Relaxed structures from a DFT study of these cases:
- solid Ta(C2H6NO)2(NMe2)3 (C2H6NO has SMILES CN(C)[O-]); molecular crystal, 4 formula units per primitive cell
- gaseous Ta(C2H6NO)2(NMe2)3 (C2H6NO has SMILES CN(C)[O-]); 4 formula units per primitive cell

They can include metastable forms, forms that only their symmetry keeps from distorting, and reference structures, such as a clean host or a free molecule. Many lattices were held, and may come from another functional.

The crystal (TaC10H30N5O2), relaxed in rev-vdW-DF2 with the lattice free:
{"group": "P2_1/c", "cell": {"a": 8.124, "b": 13.05, "c": 16.719, "beta": 108.08}, "sites": [["C", "4e", 0.0606, 0.1329, 0.2975], ["C", "4e", 0.0851, 0.1523, 0.6474], ["C", "4e", 0.1948, 0.1872, 0.119], ["C", "4e", 0.2083, 0.0955, 0.8849], ["C", "4e", 0.2389, 0.6266, 0.7144], ["C", "4e", 0.2739, 0.6713, 0.0695], ["C", "4e", 0.2858, 0.1221, 0.4321], ["C", "4e", 0.3522, 0.6716, 0.5191], ["C", "4e", 0.3835, 0.0008, 0.8209], ["C", "4e", 0.4635, 0.6273, 0.8496], ["H", "4e", 0.0263, 0.673, 0.1738], ["H", "4e", 0.0333, 0.1581, 0.2323], ["H", "4e", 0.0405, 0.0495, 0.3005], ["H", "4e", 0.0493, 0.6833, 0.871], ["H", "4e", 0.0644, 0.1508, 0.102], ["H", "4e", 0.0972, 0.0919, 0.6947], ["H", "4e", 0.0995, 0.1161, 0.5895], ["H", "4e", 0.1007, 0.0412, 0.8567], ["H", "4e", 0.1385, 0.6994, 0.0567], ["H", "4e", 0.1441, 0.6524, 0.7452], ["H", "4e", 0.1521, 0.1702, 0.8921], ["H", "4e", 0.2034, 0.1625, 0.4632], ["H", "4e", 0.2049, 0.656, 0.6499], ["H", "4e", 0.2094, 0.2162, 0.059], ["H", "4e", 0.2202, 0.6389, 0.5086], ["H", "4e", 0.2427, 0.5422, 0.7143], ["H", "4e", 0.2619, 0.0388, 0.4334], ["H", "4e", 0.2735, 0.5519, 0.2937], ["H", "4e", 0.2745, 0.6284, 0.012], ["H", "4e", 0.2772, 0.0658, 0.9489], ["H", "4e", 0.2928, 0.1273, 0.1429], ["H", "4e", 0.3016, 0.6167, 0.1222], ["H", "4e", 0.3502, 0.7069, 0.4582], ["H", "4e", 0.3636, 0.6496, 0.8786], ["H", "4e", 0.412, 0.162, 0.6161], ["H", "4e", 0.4221, 0.14, 0.4642], ["H", "4e", 0.4447, 0.6077, 0.532], ["H", "4e", 0.4614, 0.5343, 0.3813], ["H", "4e", 0.4629, 0.0017, 0.7784], ["H", "4e", 0.4736, 0.5432, 0.8494], ["N", "4e", 0.2129, 0.2314, 0.6806], ["N", "4e", 0.2411, 0.1584, 0.3447], ["N", "4e", 0.3237, 0.1032, 0.8336], ["N", "4e", 0.3972, 0.7447, 0.5879], ["N", "4e", 0.4123, 0.6641, 0.7622], ["O", "4e", 0.3566, 0.1119, 0.3046], ["O", "4e", 0.4156, 0.7253, 0.2616], ["Ta", "4e", 0.407, 0.2361, 0.7966]]}

A free molecule (10 C, 30 H, 5 N, 2 O and 1 Ta atoms), relaxed in rev-vdW-DF2:
48
pbc="F F F"
H -0.272 -1.866 3.519
H 0.496 -2.535 2.048
H -1.207 -2.922 2.437
H -2.913 -1.184 2.216
H -2.429 0.449 1.662
H -1.979 -0.128 3.296
H -0.963 3.323 -0.424
H -0.136 2.635 1.001
H -1.918 2.747 0.965
H -3.191 1.308 -0.508
H -2.348 0.135 -1.558
H -2.237 1.885 -1.897
H 1.957 2.25 -2.43
H 0.199 2.037 -2.162
H 1.023 1.194 -3.511
H 2.537 -0.66 -3.011
H 2.803 -1.142 -1.308
H 3.473 0.397 -1.929
H -2.786 -2.278 -1.276
H -1.935 -2.591 0.271
H -1.676 -3.689 -1.139
H 0.302 -1.239 -2.984
H -1.462 -1.478 -3.203
H -0.386 -2.909 -3.017
H 0.582 0.254 3.182
H 0.997 1.996 3.098
H 2.287 0.789 3.444
H 2.321 2.796 1.172
H 2.819 1.605 -0.072
H 3.578 1.569 1.566
O 0.47 -2.202 -0.592
O 1.966 -0.512 1.138
N -0.864 -0.957 1.682
N -1.083 1.207 -0.243
N 1.37 0.393 -1.569
C -0.438 -2.119 2.448
C -2.096 -0.428 2.231
C -1.015 2.532 0.354
C -2.263 1.122 -1.089
C 1.121 1.515 -2.45
C 2.595 -0.286 -1.964
C -1.856 -2.648 -0.818
C -0.555 -1.862 -2.712
C 1.351 0.975 2.89
C 2.652 1.761 0.997
N -0.743 -1.793 -1.255
N 1.592 0.846 1.446
Ta 0.261 -0.291 0.059
